Relaxed structures: amorphous Sn57Ga35In8 oxide

A learned potential made each cell by melting and quenching, and DFT then relaxed it at 0 K.

A cell of the glass, with its volume free (Ga13In3O66Sn21), relaxed in r2SCAN+rVV10:
103
Lattice="10.8708 0 0 0 10.8708 0 0 0 10.8708" pbc="T T T"
O 6.649 4.965 0.058
O 7.607 7.74 0.072
O 10.575 7.92 0.222
O 1.085 4.807 0.518
O 5.54 2.657 0.738
O 1.523 10.14 0.668
O 4.605 10.696 0.723
O 2.584 2.202 0.779
O 3.365 6.209 0.897
O 8.429 1.912 0.966
Sn 2.86 4.157 1.242
O 8.415 9.698 1.428
Ga 10.598 5.89 1.468
O 0.109 1.187 1.585
O 5.361 8.365 1.702
Sn 6.314 4.128 1.937
Ga 7.982 0.482 2.143
Ga 9.853 2.517 2.2
Sn 7.491 7.942 2.206
Ga 4.603 6.591 2.252
O 8.979 6.576 2.263
O 10.119 4.255 2.548
O 4.456 4.521 2.486
O 6.397 6.201 2.536
Sn 1.081 10.422 2.631
Sn 4.585 10.642 2.777
O 2.921 9.528 2.874
O 0.71 6.498 3.031
O 6.543 10.637 2.95
O 2.046 3.926 3.123
O 10.502 9.183 3.091
O 4.356 1.658 3.226
O 7.614 3.79 3.328
O 9.057 1.343 3.43
Ga 8.801 5.196 3.566
O 3.403 6.908 3.567
O 1.545 1.134 3.743
Ga 2.083 5.626 4.041
O 7.706 8.365 4.177
Sn 3.149 2.709 4.397
Sn 10.756 7.796 4.476
O 4.815 9.724 4.62
Sn 3.226 8.488 4.826
O 9.45 6.207 4.974
Ga 6.634 9.618 4.975
O 1.501 9.543 5.084
O 5.045 3.241 5.267
Ga 1.094 0.534 5.44
O 7.223 0.451 5.391
Sn 8.992 1.393 5.437
O 2.99 4.606 5.393
O 1.623 6.996 5.397
O 10.766 2.374 5.571
O 4.784 7.15 5.711
O 10.082 10.615 5.662
Ga 6.063 1.866 5.847
O 2.706 1.552 5.983
O 6.945 5.525 5.986
O 7.705 2.791 6.163
Sn 4.833 5.136 6.162
In 8.217 7.282 6.453
O 10.257 8.127 6.473
O 6.713 8.766 6.743
O 5.268 0.667 7.008
O 3.299 9.036 6.956
O 0.984 0.545 7.447
In 1.536 7.477 7.399
Sn 0.195 2.501 7.531
Sn 7.8 4.334 7.452
In 3.209 0.284 7.612
Sn 4.993 8.046 7.576
Sn 10.263 10.022 7.625
O 3.592 6.363 7.729
O 9.351 1.21 7.788
O 9.843 4.177 7.825
O 5.68 4.296 7.873
O 1.55 3.637 8.368
O 7.98 6.144 8.361
O 8.857 8.937 8.518
Ga 6.106 0.334 8.621
O 0.907 9.052 8.599
O 5.017 9.733 8.917
O 7.602 3.064 9.127
O 1.336 6.339 9.163
O 5.031 1.733 9.284
Sn 0.224 4.664 9.52
O 5.258 7.22 9.52
O 2.664 0.702 9.568
Sn 3.364 6.194 9.729
O 7.456 0.09 9.793
Sn 8.796 1.579 9.821
Sn 5.691 3.571 9.759
O 10.637 2.532 9.908
O 10.185 10.841 10.014
O 3.788 4.261 10.145
Ga 7.956 6.088 10.203
O 2.98 8.219 10.16
Ga 1.217 8.675 10.411
Sn 9.042 9.136 10.476
Sn 1.039 1.073 10.689
O 9.593 5.351 10.676
Sn 4.793 8.87 10.718
Ga 4.037 1.4 10.811

A cell of the glass, with its volume free (Ga13In3O66Sn21), relaxed in r2SCAN+rVV10:
103
Lattice="10.8364 0 0 0 10.8364 0 0 0 10.8364" pbc="T T T"
O 7.145 2.442 0.14
Ga 0.013 2.723 0.135
O 5.07 4.413 0.142
O 4.466 8.905 0.145
O 7.633 9.113 0.321
In 8.003 0.615 0.603
Sn 5.21 2.449 0.553
O 9.784 7.481 0.625
O 3.083 0.207 0.722
Sn 3.071 7.347 0.681
O 5.64 0.419 0.808
O 10.087 10.053 0.819
Sn 1.246 10.298 0.882
O 10.521 4.405 1.036
O 7.817 4.78 1.06
O 1.615 6.024 1.097
Ga 6.063 5.6 1.201
O 9.617 2.014 1.616
O 4.714 6.898 1.784
Sn 4.358 10.076 1.92
Sn 8.885 8.804 1.98
O 1.662 2.639 2.083
O 2.526 8.814 2.214
O 4.676 3.034 2.419
Sn 8.777 3.841 2.55
Sn 1.122 4.634 2.507
O 7.935 10.552 2.521
O 0.976 10.738 2.846
O 7.721 7.486 2.933
O 6.007 5.345 3.067
Sn 10.818 1.592 3.342
O 4.062 0.592 3.363
O 7.371 2.582 3.405
Ga 5.828 7.281 3.381
O 5.246 9.089 3.394
Sn 3.095 2.382 3.537
O 10.25 8.471 3.513
O 10.498 3.558 3.584
O 0.344 6.054 3.764
O 2.484 4.47 3.976
Sn 1.434 9.054 4.036
Ga 7.81 0.772 4.051
Sn 5.875 3.73 4.134
O 8.412 5.084 4.072
Sn 9.294 6.804 4.328
O 9.513 0.901 4.59
O 1.519 1.807 4.715
O 2.509 7.515 4.815
Ga 4.79 10.329 4.787
O 4.376 2.725 5.043
O 6.388 0.426 5.116
O 5.549 6.928 5.182
O 2.871 10.135 5.193
Sn 1.564 5.778 5.381
O 8.162 7.964 5.616
O 0.427 9.842 5.693
O 6.056 4.261 6.065
O 10.585 7.068 6.097
Sn 1.72 0.551 6.248
Ga 6.963 6.666 6.44
Sn 4.056 7.614 6.435
O 5.063 9.392 6.391
O 3.155 5.702 6.609
Sn 9.718 8.928 6.705
O 8.277 5.39 6.792
O 8.92 2.658 6.941
Ga 4.601 2.898 6.935
O 0.711 4.814 7.019
O 8.608 10.576 6.959
O 3.03 1.83 7.184
Ga 7.402 3.568 7.155
In 6.513 10.76 7.231
O 6.123 1.972 7.481
O 2.539 7.936 7.618
O 0.599 1.278 7.749
O 5.612 6.882 7.75
Sn 9.918 5.921 7.827
Sn 9.468 1.267 8.171
O 8.895 7.732 8.205
O 4.015 4.084 8.305
O 0.02 9.464 8.389
Sn 2.223 5.208 8.476
O 6.887 4.258 8.833
Ga 1.753 9.002 8.769
O 2.769 10.587 8.816
O 5.811 9.897 9.04
Sn 2.225 1.769 9.08
O 0.706 6.433 9.143
Sn 5.286 5.426 9.17
O 8.601 0.09 9.512
O 1.541 3.582 9.645
O 9.342 5.293 9.635
O 9.497 2.663 9.716
O 4.164 1.77 9.808
O 3.476 6.306 9.752
In 9.417 8.925 9.866
Ga 4.332 10.679 9.932
Ga 8.133 3.931 10.176
Ga 6.18 8.488 10.223
O 6.347 6.669 10.411
O 0.885 1.13 10.527
O 1.672 8.629 10.594
Ga 10.685 6.027 10.819
